Relaxed crystal structures

HfS2I2 (C2/m), relaxed in r2SCAN+rVV10:
{"group": "C2/m", "cell": {"a": 7.249, "b": 12.256, "c": 7.452, "beta": 110.3}, "sites": [["Hf", "4g", 0, 0.1356, 0], ["S", "4i", 0.1194, 0, 0.2854], ["S", "4i", 0.2884, 0, 0.1111], ["I", "8j", 0.2599, 0.2996, 0.2437]]}

HfSBr2 (Immm), relaxed in r2SCAN+rVV10:
{"group": "Immm", "cell": {"a": 11.92, "b": 3.87, "c": 4.813}, "sites": [["Hf", "2a", 0, 0, 0], ["S", "2c", 0, 0, 0.5], ["Br", "4f", 0.1568, 0.5, 0]]}

InSCl (Pmmn), relaxed in r2SCAN+rVV10:
{"group": "Pmmn", "origin": 2, "cell": {"a": 3.708, "b": 5.284, "c": 7.299}, "sites": [["In", "2b", 0.25, 0.75, 0.141], ["S", "2a", 0.25, 0.25, 0.1053], ["Cl", "2a", 0.25, 0.25, 0.6175]]}

InHfS4Cl (Pmmn), relaxed in r2SCAN+rVV10:
{"group": "Pmmn", "origin": 2, "cell": {"a": 3.638, "b": 5.186, "c": 17.017}, "sites": [["In", "2b", 0.25, 0.75, 0.0621], ["S", "2a", 0.25, 0.25, 0.0459], ["Cl", "2a", 0.25, 0.25, 0.8335], ["Hf", "2b", 0.25, 0.75, 0.5801], ["S", "2a", 0.25, 0.25, 0.528], ["S", "4e", 0.25, 0.0494, 0.3295]]}

GaHfS4Cl (Pmmn), relaxed in r2SCAN+rVV10:
{"group": "Pmmn", "origin": 2, "cell": {"a": 3.528, "b": 5.074, "c": 16.638}, "sites": [["Ga", "2b", 0.25, 0.75, 0.0536], ["S", "2a", 0.25, 0.25, 0.0439], ["Cl", "2a", 0.25, 0.25, 0.8467], ["Hf", "2b", 0.25, 0.75, 0.5834], ["S", "2a", 0.25, 0.25, 0.5291], ["S", "4e", 0.25, 0.0449, 0.3222]]}

InGaHfS5 (P-3m1), relaxed in r2SCAN+rVV10:
{"group": "P-3m1", "cell": {"a": 3.701, "c": 30.119}, "sites": [["S", "2d", "1/3", "2/3", 0.05], ["Hf", "2c", 0, 0, 0.0967], ["S", "2d", "2/3", "1/3", 0.1434], ["S", "2d", "1/3", "2/3", 0.2438], ["In", "2c", 0, 0, 0.2864], ["S", "2d", "2/3", "1/3", 0.342], ["Ga", "2d", "2/3", "1/3", 0.4146], ["S", "2d", "1/3", "2/3", 0.4473]]}

ScGaHfS5 (P-3m1), relaxed in r2SCAN+rVV10:
{"group": "P-3m1", "cell": {"a": 3.674, "c": 29.969}, "sites": [["S", "2d", "1/3", "2/3", 0.0502], ["Hf", "2c", 0, 0, 0.0976], ["S", "2d", "2/3", "1/3", 0.1449], ["S", "2d", "1/3", "2/3", 0.246], ["Sc", "2c", 0, 0, 0.2877], ["S", "2d", "2/3", "1/3", 0.3411], ["Ga", "2d", "2/3", "1/3", 0.4138], ["S", "2d", "1/3", "2/3", 0.4469]]}

InGaHfS5 (R3m), relaxed in r2SCAN+rVV10:
{"group": "R3m", "cell": {"a": 3.7, "c": 45.173}, "sites": [["Hf", "3a", 0, 0, 0], ["S", "3a", 0, 0, 0.6352], ["S", "3a", 0, 0, 0.3641], ["S", "3a", 0, 0, 0.764], ["In", "3a", 0, 0, 0.1261], ["S", "3a", 0, 0, 0.496], ["Ga", "3a", 0, 0, 0.5447], ["S", "3a", 0, 0, 0.8995]]}

InAlHfS5 (P-3m1), relaxed in r2SCAN+rVV10:
{"group": "P-3m1", "cell": {"a": 3.698, "c": 30.099}, "sites": [["S", "2d", "1/3", "2/3", 0.0501], ["Hf", "2c", 0, 0, 0.0968], ["S", "2d", "2/3", "1/3", 0.1436], ["S", "2d", "1/3", "2/3", 0.2442], ["In", "2c", 0, 0, 0.2868], ["S", "2d", "2/3", "1/3", 0.343], ["Al", "2d", "2/3", "1/3", 0.4148], ["S", "2d", "1/3", "2/3", 0.4462]]}

In2HfS5 (P-3m1), relaxed in r2SCAN+rVV10:
{"group": "P-3m1", "cell": {"a": 3.772, "c": 30.564}, "sites": [["S", "2d", "1/3", "2/3", 0.0494], ["Hf", "2c", 0, 0, 0.0943], ["S", "2d", "2/3", "1/3", 0.1392], ["S", "2d", "1/3", "2/3", 0.2377], ["In", "2c", 0, 0, 0.2786], ["S", "2d", "2/3", "1/3", 0.3326], ["In", "2d", "2/3", "1/3", 0.4104], ["S", "2d", "1/3", "2/3", 0.4497]]}

Ga2HfS4Cl2 (P-3m1), relaxed in r2SCAN+rVV10:
{"group": "P-3m1", "cell": {"a": 3.63, "c": 18.313}, "sites": [["Hf", "1a", 0, 0, 0], ["S", "2d", "2/3", "1/3", 0.0785], ["Cl", "2d", "1/3", "2/3", 0.2422], ["Ga", "2d", "1/3", "2/3", 0.3572], ["S", "2d", "2/3", "1/3", 0.4122]]}

GaAlHfS5 (P-3m1), relaxed in r2SCAN+rVV10:
{"group": "P-3m1", "cell": {"a": 3.594, "c": 29.962}, "sites": [["S", "2d", "1/3", "2/3", 0.05], ["Hf", "2c", 0, 0, 0.0986], ["S", "2d", "2/3", "1/3", 0.1471], ["S", "2c", 0, 0, 0.2526], ["Al", "2d", "1/3", "2/3", 0.2889], ["S", "2d", "2/3", "1/3", 0.3388], ["Ga", "2d", "2/3", "1/3", 0.412], ["S", "2d", "1/3", "2/3", 0.4466]]}
